Relaxed structures from a DFT study of the etch step SF6(g) → 3 F (each on 1 Rh) + SF3 (near the surface, with no covalent bond to it), where the SF3 is held as a cation (SF6 breaking its S-F bond) on bare Rh(111)

They can include metastable forms and reference structures, such as a clean host or a free molecule. Learned potentials proposed many of the starting structures, and made any amorphous part.

A slab (F6Rh64S, net moment 0.5 μB), relaxed in r2SCAN+rVV10 with the first 32 atoms held:
71
Lattice="10.7142 0 0 -5.3571 9.2788 0 0 0 25" pbc="T T F"
Rh 0 1.546 6
Rh 2.679 1.546 6
Rh 5.357 1.546 6
Rh 8.036 1.546 6
Rh -1.339 3.866 6
Rh 1.339 3.866 6
Rh 4.018 3.866 6
Rh 6.696 3.866 6
Rh -2.679 6.186 6
Rh 0 6.186 6
Rh 2.679 6.186 6
Rh 5.357 6.186 6
Rh -4.018 8.506 6
Rh -1.339 8.506 6
Rh 1.339 8.506 6
Rh 4.018 8.506 6
Rh 1.339 0.773 8.187
Rh 4.018 0.773 8.187
Rh 6.696 0.773 8.187
Rh 9.375 0.773 8.187
Rh 0 3.093 8.187
Rh 2.679 3.093 8.187
Rh 5.357 3.093 8.187
Rh 8.036 3.093 8.187
Rh -1.339 5.413 8.187
Rh 1.339 5.413 8.187
Rh 4.018 5.413 8.187
Rh 6.696 5.413 8.187
Rh -2.679 7.732 8.187
Rh 0 7.732 8.187
Rh 2.679 7.732 8.187
Rh 5.357 7.732 8.187
Rh 0 0 10.341
Rh 2.678 0 10.34
Rh 5.358 0 10.34
Rh 8.036 0 10.342
Rh -1.339 2.32 10.341
Rh 1.339 2.32 10.342
Rh 4.018 2.32 10.341
Rh 6.697 2.32 10.341
Rh -2.678 4.639 10.342
Rh 0 4.64 10.342
Rh 2.679 4.639 10.342
Rh 5.357 4.639 10.342
Rh -4.018 6.959 10.341
Rh -1.339 6.959 10.34
Rh 1.34 6.959 10.341
Rh 4.018 6.959 10.342
Rh -0.001 1.547 12.501
Rh 2.678 1.548 12.5
Rh 5.358 1.547 12.5
Rh 8.036 1.547 12.501
Rh -1.34 3.866 12.501
Rh 1.339 3.866 12.501
Rh 4.018 3.866 12.501
Rh 6.696 3.866 12.501
Rh -2.679 6.185 12.5
Rh 0 6.185 12.5
Rh 2.679 6.186 12.501
Rh 5.357 6.186 12.501
Rh -4.019 8.505 12.5
Rh -1.339 8.506 12.495
Rh 1.34 8.506 12.5
Rh 4.018 8.505 12.501
F 4.012 0.457 15.634
F -0.308 7.764 15.696
F -2.535 7.852 15.709
S -1.389 8.482 16.593
F -1.433 7.23 17.543
F -0.244 9.112 17.468
F -2.47 9.2 17.481

A slab (F6Rh64S, net moment 0.5 μB), relaxed in r2SCAN+rVV10 with the first 32 atoms held:
71
Lattice="10.7142 0 0 -5.3571 9.2788 0 0 0 25" pbc="T T F"
Rh 0 1.546 6
Rh 2.679 1.546 6
Rh 5.357 1.546 6
Rh 8.036 1.546 6
Rh -1.339 3.866 6
Rh 1.339 3.866 6
Rh 4.018 3.866 6
Rh 6.696 3.866 6
Rh -2.679 6.186 6
Rh 0 6.186 6
Rh 2.679 6.186 6
Rh 5.357 6.186 6
Rh -4.018 8.506 6
Rh -1.339 8.506 6
Rh 1.339 8.506 6
Rh 4.018 8.506 6
Rh 1.339 0.773 8.187
Rh 4.018 0.773 8.187
Rh 6.696 0.773 8.187
Rh 9.375 0.773 8.187
Rh 0 3.093 8.187
Rh 2.679 3.093 8.187
Rh 5.357 3.093 8.187
Rh 8.036 3.093 8.187
Rh -1.339 5.413 8.187
Rh 1.339 5.413 8.187
Rh 4.018 5.413 8.187
Rh 6.696 5.413 8.187
Rh -2.679 7.732 8.187
Rh 0 7.732 8.187
Rh 2.679 7.732 8.187
Rh 5.357 7.732 8.187
Rh 0 0 10.341
Rh 2.678 0 10.341
Rh 5.357 0 10.341
Rh 8.036 0 10.341
Rh -1.339 2.32 10.341
Rh 1.339 2.32 10.341
Rh 4.018 2.32 10.342
Rh 6.696 2.32 10.342
Rh -2.679 4.639 10.341
Rh 0 4.64 10.342
Rh 2.678 4.64 10.342
Rh 5.357 4.639 10.342
Rh -4.019 6.96 10.34
Rh -1.339 6.959 10.34
Rh 1.339 6.959 10.342
Rh 4.018 6.959 10.341
Rh 0 1.547 12.502
Rh 2.678 1.547 12.5
Rh 5.357 1.547 12.502
Rh 8.036 1.546 12.501
Rh -1.341 3.865 12.501
Rh 1.34 3.865 12.5
Rh 4.018 3.866 12.502
Rh 6.696 3.866 12.501
Rh -2.682 6.184 12.496
Rh 0 6.185 12.499
Rh 2.68 6.186 12.5
Rh 5.357 6.186 12.5
Rh -4.019 8.506 12.501
Rh -1.34 8.508 12.497
Rh 1.34 8.507 12.499
Rh 4.018 8.506 12.502
F 0.09 6.233 15.421
F -1.661 7.621 15.523
F -1.782 5.601 16.451
S -0.803 6.827 16.587
F 0.176 8.053 16.704
F 0.052 6.035 17.64
F -1.691 7.416 17.743
